Relaxed surfaces of Hf3N (P6322)

Miller indices refer to the conventional cell with roughly a = 5.6 Å, c = 5.2 Å. A slab's termination, or an adsorbate's site, needn't be the most stable one. Unless it was free, the lattice is the bulk crystal's, which may come from another functional.

A (11-21) slab (30 Hf and 10 N atoms), relaxed in r2SCAN with the first 16 atoms held:
40
Lattice="7.6058 0 0 1.5041 7.4556 0 0 0 26.2662" pbc="T T F"
N 6.191 7.142 11.413
Hf 6.716 3.34 12.402
Hf 4.602 5.923 12.402
Hf 1.065 0.871 12.498
N 2.389 6.105 12.638
Hf 7.78 6.368 12.779
Hf 4.242 1.316 12.875
Hf 2.129 3.898 12.875
N 0.62 2.582 13.864
Hf 6.636 1.363 14.853
Hf 4.602 3.767 14.949
Hf 2.648 6.236 14.853
N 4.422 1.545 15.09
Hf 2.209 1.808 15.23
Hf 7.78 4.212 15.326
Hf 5.667 6.794 15.326
Hf 5.148 0.147 7.612
N 2.963 0.359 7.597
Hf 1.171 5.078 7.624
Hf 3.135 2.556 7.678
Hf 0.768 0.519 7.977
Hf 6.289 3.027 8.026
Hf 4.164 5.617 8.007
N 2.674 4.273 8.967
Hf 3.173 0.448 9.98
Hf 1.078 3.035 9.954
Hf 6.654 5.458 9.987
N 6.464 3.207 10.185
Hf 4.247 3.484 10.335
Hf 6.204 0.989 10.403
Hf 2.205 5.908 10.426
N 4.148 5.462 16.301
Hf 4.5 1.719 17.302
Hf 2.551 4.31 17.282
Hf 8.143 6.582 17.348
Hf 5.733 4.667 17.581
Hf 7.89 2.245 17.709
N 7.924 4.411 17.743
Hf 3.737 7.067 17.675
N 6.305 1.069 17.951

A (10-10) slab (18 Hf and 6 N atoms), relaxed in r2SCAN with the first 8 atoms held:
24
Lattice="5.1874 0 0 0 5.5623 0 0 0 27.8456" pbc="T T F"
Hf 2.594 0.855 12.317
Hf 0 4.708 12.317
N 3.891 0 13.923
Hf 0 1.818 13.986
Hf 2.594 3.744 13.986
Hf 2.594 0.963 15.466
N 1.297 2.781 15.528
Hf 0 4.599 15.466
Hf 5.154 1.696 7.606
Hf 2.627 3.866 7.606
N 3.891 2.781 8.954
Hf 2.55 0.941 9.158
Hf 0.044 4.621 9.158
Hf 5.149 1.805 10.633
Hf 2.632 3.757 10.633
N 1.297 0 10.747
Hf 5.171 1.942 17.108
Hf 2.61 3.621 17.108
Hf 2.665 0.968 18.749
Hf 5.117 4.594 18.749
N 3.891 2.781 18.866
N 1.297 0 20.136
Hf 0.092 1.681 20.207
Hf 2.502 3.881 20.207

A (0001) slab (36 Hf and 12 N atoms), relaxed in r2SCAN:
48
Lattice="5.5623 0 0 0 9.6342 0 0 0 30.5623" pbc="T T F"
N 0.019 3.215 7.86
Hf 0.964 1.64 8.725
Hf 0.858 4.837 8.744
Hf 3.785 3.169 8.802
Hf 0.865 7.968 8.824
Hf 3.713 0.028 8.904
Hf 3.74 6.449 8.923
N 2.763 1.609 10.099
N 0.009 6.425 10.128
Hf 4.609 1.664 11.383
Hf 1.816 3.147 11.367
Hf 4.707 4.812 11.377
Hf 1.819 6.474 11.375
Hf 4.597 7.987 11.394
Hf 1.912 9.626 11.376
N 5.556 3.208 12.684
N 2.783 8.028 12.695
Hf 3.631 0.001 14.001
Hf 0.961 1.664 13.983
Hf 3.742 3.155 13.989
Hf 0.857 4.813 13.983
Hf 3.743 6.489 14.002
Hf 0.968 7.961 13.996
N 2.774 1.605 15.279
N 0.007 6.422 15.284
Hf 4.6 1.672 16.561
Hf 1.813 3.144 16.566
Hf 4.713 4.818 16.561
Hf 1.82 6.481 16.579
Hf 4.601 7.972 16.574
Hf 1.925 9.63 16.579
N 5.56 3.211 17.868
N 2.787 8.025 17.878
Hf 0.962 1.657 19.187
Hf 3.746 3.17 19.168
Hf 0.87 4.809 19.187
Hf 3.735 6.481 19.179
Hf 0.965 7.964 19.195
Hf 3.637 9.629 19.185
N 2.772 1.608 20.434
N 0.019 6.426 20.463
Hf 4.603 1.632 21.639
Hf 1.916 3.151 21.738
Hf 4.631 4.846 21.658
Hf 1.923 0.02 21.818
Hf 1.817 6.457 21.838
Hf 4.558 7.986 21.76
N 2.762 8.032 22.702

A (20-21) slab (60 Hf and 20 N atoms), relaxed in r2SCAN:
80
Lattice="5.5623 0 0 0 22.8772 0 0 0 25.9228" pbc="T T F"
Hf 3.737 22.875 7.795
Hf 1.628 8.397 8.039
Hf 4.525 19.917 8.093
Hf 0.957 5.455 8.426
Hf 3.822 16.957 8.406
N 2.761 21.115 8.446
N 5.445 9.379 8.54
Hf 1.769 2.246 8.734
N 2.693 6.599 8.675
Hf 4.643 13.902 8.669
N 0.011 18.113 8.688
Hf 3.84 10.653 8.996
Hf 0.9 22.145 9.096
Hf 1.845 19.223 9.247
Hf 4.534 7.608 9.289
Hf 3.536 4.726 9.638
Hf 0.857 16.257 9.617
Hf 1.937 13.136 10.033
Hf 4.638 1.624 10.175
Hf 0.978 10.134 10.354
N 2.803 2.846 10.537
N 0.099 14.336 10.461
Hf 3.743 21.552 10.519
N 2.81 11.262 10.832
Hf 1.892 7.05 10.852
Hf 4.746 18.559 10.856
Hf 3.811 15.488 11.121
N 0.001 22.676 11.104
Hf 0.962 4.015 11.185
Hf 4.659 12.466 11.338
Hf 1.817 1.026 11.51
Hf 3.637 9.422 11.879
Hf 0.908 20.86 11.966
Hf 4.572 6.331 12.241
Hf 1.881 17.799 12.257
Hf 1.021 14.829 12.429
Hf 3.72 3.354 12.541
N 2.77 7.566 12.799
N 0.064 18.988 12.845
Hf 1.933 11.751 12.859
Hf 4.714 0.336 13.063
N 5.551 4.521 13.124
N 2.845 15.975 13.078
Hf 0.938 8.732 13.382
Hf 3.802 20.134 13.494
Hf 1.791 5.756 13.682
Hf 4.662 17.165 13.666
Hf 0.856 2.664 14.044
Hf 3.69 14.104 13.956
Hf 4.598 11.06 14.413
Hf 1.878 22.498 14.584
Hf 3.744 8.071 14.738
N 2.782 12.288 14.819
Hf 1.03 19.476 14.802
N 0.029 0.824 15.091
Hf 4.673 5.037 15.071
Hf 1.965 16.404 15.067
N 0.022 9.24 15.386
Hf 0.962 13.412 15.404
N 2.88 20.628 15.462
Hf 3.76 1.952 15.569
Hf 1.857 10.463 15.747
Hf 4.718 21.828 15.89
Hf 0.755 7.36 16.284
Hf 3.639 18.707 16.306
Hf 1.753 4.478 16.634
Hf 4.627 15.741 16.676
Hf 3.681 12.819 16.827
Hf 1.059 1.433 16.927
N 5.474 5.487 17.248
Hf 4.55 9.84 17.189
N 2.792 16.851 17.235
Hf 1.862 21.062 17.254
N 2.664 2.708 17.383
Hf 3.738 6.632 17.497
N 5.543 13.849 17.476
Hf 1.041 18.007 17.516
Hf 1.744 15.047 17.83
Hf 4.409 3.69 17.884
Hf 0.955 12.089 18.128
